Relaxed structures from a DFT study of N2H4 adsorbed on Ru(10-11)

They can include metastable forms and reference structures, such as a clean host or a free molecule. Learned potentials proposed many of the starting structures, and made any amorphous part.

A slab (H4N2Ru56), relaxed in rev-vdW-DF2 with the first 28 atoms held:
62
Lattice="9.7555 0 0 -4.8777 9.4871 0 0 0 22.5" pbc="T T F"
Ru 3.493 0 6
Ru 8.371 1.355 6
Ru 3.493 2.711 6
Ru -1.385 4.066 6
Ru 3.493 5.421 6
Ru -1.385 6.777 6
Ru 3.493 8.132 6
Ru 0.866 0 6.343
Ru 5.743 1.355 6.343
Ru 0.866 2.711 6.343
Ru 5.744 4.066 6.343
Ru 0.866 5.421 6.343
Ru 5.744 6.777 6.343
Ru 0.866 8.132 6.343
Ru 7.241 0 8.058
Ru 2.363 1.355 8.058
Ru 7.241 2.711 8.058
Ru 2.363 4.066 8.058
Ru -2.515 5.421 8.058
Ru 2.363 6.777 8.058
Ru -2.515 8.132 8.058
Ru 4.614 0 8.401
Ru -0.264 1.355 8.401
Ru 4.614 2.711 8.401
Ru -0.264 4.066 8.401
Ru 4.614 5.421 8.401
Ru -0.264 6.777 8.401
Ru 4.614 8.132 8.401
Ru 6.106 6.781 10.146
Ru 1.232 8.141 10.148
Ru 1.227 0.009 10.159
Ru 6.104 1.363 10.151
Ru 1.224 2.717 10.151
Ru 6.101 4.074 10.154
Ru 1.23 5.428 10.15
Ru 8.366 0.011 10.48
Ru 3.471 1.353 10.496
Ru -1.399 2.721 10.488
Ru 3.479 4.067 10.488
Ru -1.404 5.431 10.497
Ru 3.491 6.779 10.483
Ru -1.405 8.134 10.49
Ru 5.032 -0.001 12.145
Ru 5.02 5.426 12.148
Ru 0.16 6.783 12.133
Ru 4.986 8.136 12.13
Ru 0.133 1.364 12.15
Ru 5.011 2.713 12.151
Ru 0.135 4.079 12.152
Ru 7.228 1.364 12.43
Ru 2.342 2.733 12.427
Ru 7.224 4.053 12.433
Ru 2.356 5.424 12.43
Ru 2.353 8.14 12.434
Ru 2.381 0.022 12.48
Ru -2.507 6.773 12.482
H -1.179 7.439 14.643
N -2.206 7.458 14.563
N -2.612 8.862 14.577
H -3.621 8.892 14.774
H -2.628 6.932 15.34
H -2.098 9.395 15.291

A slab (H4N2Ru56), relaxed in rev-vdW-DF2 with the first 28 atoms held:
62
Lattice="9.7555 0 0 -4.8777 9.4871 0 0 0 22.5" pbc="T T F"
Ru 3.493 0 6
Ru 8.371 1.355 6
Ru 3.493 2.711 6
Ru -1.385 4.066 6
Ru 3.493 5.421 6
Ru -1.385 6.777 6
Ru 3.493 8.132 6
Ru 0.866 0 6.343
Ru 5.743 1.355 6.343
Ru 0.866 2.711 6.343
Ru 5.744 4.066 6.343
Ru 0.866 5.421 6.343
Ru 5.744 6.777 6.343
Ru 0.866 8.132 6.343
Ru 7.241 0 8.058
Ru 2.363 1.355 8.058
Ru 7.241 2.711 8.058
Ru 2.363 4.066 8.058
Ru -2.515 5.421 8.058
Ru 2.363 6.777 8.058
Ru -2.515 8.132 8.058
Ru 4.614 0 8.401
Ru -0.264 1.355 8.401
Ru 4.614 2.711 8.401
Ru -0.264 4.066 8.401
Ru 4.614 5.421 8.401
Ru -0.264 6.777 8.401
Ru 4.614 8.132 8.401
Ru 6.099 4.082 10.146
Ru 6.104 6.787 10.129
Ru 1.224 0.003 10.15
Ru 6.103 1.365 10.151
Ru 1.224 2.72 10.153
Ru 1.225 5.436 10.164
Ru 1.225 8.131 10.16
Ru 8.35 0.006 10.481
Ru 3.475 1.36 10.481
Ru 8.355 2.721 10.483
Ru 3.472 4.074 10.481
Ru -1.4 5.436 10.498
Ru 3.483 6.781 10.486
Ru -1.4 8.131 10.502
Ru 5.02 0.021 12.134
Ru 0.127 1.36 12.146
Ru 5.001 2.719 12.146
Ru 0.138 4.061 12.149
Ru 5.029 5.426 12.144
Ru 5.026 8.14 12.143
Ru 0.135 6.784 12.211
Ru 2.344 0.037 12.428
Ru 7.221 1.367 12.428
Ru 2.342 2.713 12.43
Ru 7.217 4.037 12.419
Ru 2.384 5.415 12.436
Ru 2.385 8.148 12.433
Ru -2.531 6.791 12.498
N -0.298 6.965 14.346
N -1.698 6.588 14.521
H -0.217 7.98 14.511
H -1.72 5.574 14.701
H 0.322 6.454 14.991
H -2.129 7.093 15.308

A slab (H4N2Ru56), relaxed in rev-vdW-DF2 with the first 28 atoms held:
62
Lattice="9.7555 0 0 -4.8777 9.4871 0 0 0 22.5" pbc="T T F"
Ru 3.493 0 6
Ru 8.371 1.355 6
Ru 3.493 2.711 6
Ru -1.385 4.066 6
Ru 3.493 5.421 6
Ru -1.385 6.777 6
Ru 3.493 8.132 6
Ru 0.866 0 6.343
Ru 5.743 1.355 6.343
Ru 0.866 2.711 6.343
Ru 5.744 4.066 6.343
Ru 0.866 5.421 6.343
Ru 5.744 6.777 6.343
Ru 0.866 8.132 6.343
Ru 7.241 0 8.058
Ru 2.363 1.355 8.058
Ru 7.241 2.711 8.058
Ru 2.363 4.066 8.058
Ru -2.515 5.421 8.058
Ru 2.363 6.777 8.058
Ru -2.515 8.132 8.058
Ru 4.614 0 8.401
Ru -0.264 1.355 8.401
Ru 4.614 2.711 8.401
Ru -0.264 4.066 8.401
Ru 4.614 5.421 8.401
Ru -0.264 6.777 8.401
Ru 4.614 8.132 8.401
Ru 1.23 0.009 10.153
Ru 6.102 1.363 10.152
Ru 1.229 2.718 10.152
Ru 6.103 4.072 10.151
Ru 1.225 5.43 10.151
Ru 6.102 6.786 10.152
Ru 1.224 8.143 10.15
Ru 8.35 0.01 10.497
Ru 3.491 1.362 10.487
Ru 8.351 2.71 10.495
Ru 3.48 4.075 10.485
Ru -1.402 5.425 10.488
Ru 3.48 6.784 10.488
Ru -1.4 8.134 10.486
Ru 5.015 0.004 12.146
Ru 0.152 1.363 12.144
Ru 5.01 2.72 12.142
Ru 0.142 4.069 12.146
Ru 0.131 6.779 12.149
Ru 5.01 5.431 12.152
Ru 5.013 8.143 12.151
Ru 2.352 0.006 12.432
Ru 2.35 2.719 12.432
Ru 7.224 4.089 12.424
Ru 2.347 5.429 12.43
Ru -2.533 6.789 12.43
Ru 2.341 8.119 12.425
Ru 7.265 1.363 12.503
N 7.288 1.477 14.666
H -1.454 3.183 14.91
H 8.045 0.878 15.016
H 6.416 1.074 15.028
H 6.671 3.354 14.989
N 7.453 2.769 15.328

A slab (H4N2Ru56), relaxed in rev-vdW-DF2 with the first 28 atoms held:
62
Lattice="9.7555 0 0 -4.8777 9.4871 0 0 0 22.5" pbc="T T F"
Ru 3.493 0 6
Ru 8.371 1.355 6
Ru 3.493 2.711 6
Ru -1.385 4.066 6
Ru 3.493 5.421 6
Ru -1.385 6.777 6
Ru 3.493 8.132 6
Ru 0.866 0 6.343
Ru 5.743 1.355 6.343
Ru 0.866 2.711 6.343
Ru 5.744 4.066 6.343
Ru 0.866 5.421 6.343
Ru 5.744 6.777 6.343
Ru 0.866 8.132 6.343
Ru 7.241 0 8.058
Ru 2.363 1.355 8.058
Ru 7.241 2.711 8.058
Ru 2.363 4.066 8.058
Ru -2.515 5.421 8.058
Ru 2.363 6.777 8.058
Ru -2.515 8.132 8.058
Ru 4.614 0 8.401
Ru -0.264 1.355 8.401
Ru 4.614 2.711 8.401
Ru -0.264 4.066 8.401
Ru 4.614 5.421 8.401
Ru -0.264 6.777 8.401
Ru 4.614 8.132 8.401
Ru 6.103 1.366 10.129
Ru 1.221 8.148 10.146
Ru 1.224 0.015 10.164
Ru 1.224 2.71 10.16
Ru 6.102 4.069 10.15
Ru 1.224 5.431 10.151
Ru 6.101 6.786 10.153
Ru 8.355 0.014 10.498
Ru 3.482 1.36 10.486
Ru 8.355 2.71 10.501
Ru 3.472 4.072 10.481
Ru -1.403 5.426 10.482
Ru 3.477 6.787 10.483
Ru -1.406 8.14 10.481
Ru 5.028 0.005 12.144
Ru 5.025 2.719 12.142
Ru 0.141 4.087 12.134
Ru 5.004 5.426 12.146
Ru 0.122 6.785 12.145
Ru 5.016 8.127 12.149
Ru 0.133 1.362 12.211
Ru 2.383 2.726 12.432
Ru 7.221 4.103 12.428
Ru 2.343 5.433 12.428
Ru -2.536 6.779 12.43
Ru 2.339 8.103 12.418
Ru -2.495 9.481 12.436
Ru 7.223 1.371 12.496
N -0.301 1.536 14.345
N 8.052 1.165 14.518
H -0.215 2.55 14.515
H 8.026 0.151 14.694
H 0.315 1.018 14.987
H 7.62 1.67 15.303

A slab (H4N2Ru56), relaxed in rev-vdW-DF2 with the first 28 atoms held:
62
Lattice="9.7555 0 0 -4.8777 9.4871 0 0 0 22.5" pbc="T T F"
Ru 3.493 0 6
Ru 8.371 1.355 6
Ru 3.493 2.711 6
Ru -1.385 4.066 6
Ru 3.493 5.421 6
Ru -1.385 6.777 6
Ru 3.493 8.132 6
Ru 0.866 0 6.343
Ru 5.743 1.355 6.343
Ru 0.866 2.711 6.343
Ru 5.744 4.066 6.343
Ru 0.866 5.421 6.343
Ru 5.744 6.777 6.343
Ru 0.866 8.132 6.343
Ru 7.241 0 8.058
Ru 2.363 1.355 8.058
Ru 7.241 2.711 8.058
Ru 2.363 4.066 8.058
Ru -2.515 5.421 8.058
Ru 2.363 6.777 8.058
Ru -2.515 8.132 8.058
Ru 4.614 0 8.401
Ru -0.264 1.355 8.401
Ru 4.614 2.711 8.401
Ru -0.264 4.066 8.401
Ru 4.614 5.421 8.401
Ru -0.264 6.777 8.401
Ru 4.614 8.132 8.401
Ru 6.101 1.364 10.149
Ru 6.102 4.071 10.149
Ru 1.223 8.143 10.149
Ru 1.229 0.009 10.154
Ru 1.228 2.718 10.152
Ru 1.225 5.428 10.152
Ru 6.103 6.787 10.151
Ru 8.349 0.011 10.497
Ru 3.491 1.362 10.488
Ru 8.349 2.711 10.497
Ru 3.478 4.074 10.486
Ru -1.401 5.426 10.485
Ru 3.478 6.783 10.485
Ru -1.4 8.136 10.486
Ru 5.015 0.002 12.146
Ru 0.149 1.362 12.146
Ru 5.015 2.723 12.146
Ru 0.136 4.07 12.149
Ru 5.009 5.432 12.149
Ru 0.13 6.78 12.148
Ru 5.012 8.141 12.15
Ru 2.351 0.005 12.433
Ru 2.35 2.719 12.431
Ru 7.217 4.097 12.422
Ru 2.345 5.427 12.43
Ru -2.534 6.786 12.429
Ru 2.34 8.115 12.422
Ru 7.27 1.361 12.505
N 7.294 1.363 14.67
H 5.541 0.486 15.021
H 7.851 0.566 14.999
H 5.481 2.107 15.025
H 7.787 2.202 14.999
N 6.028 1.315 15.398
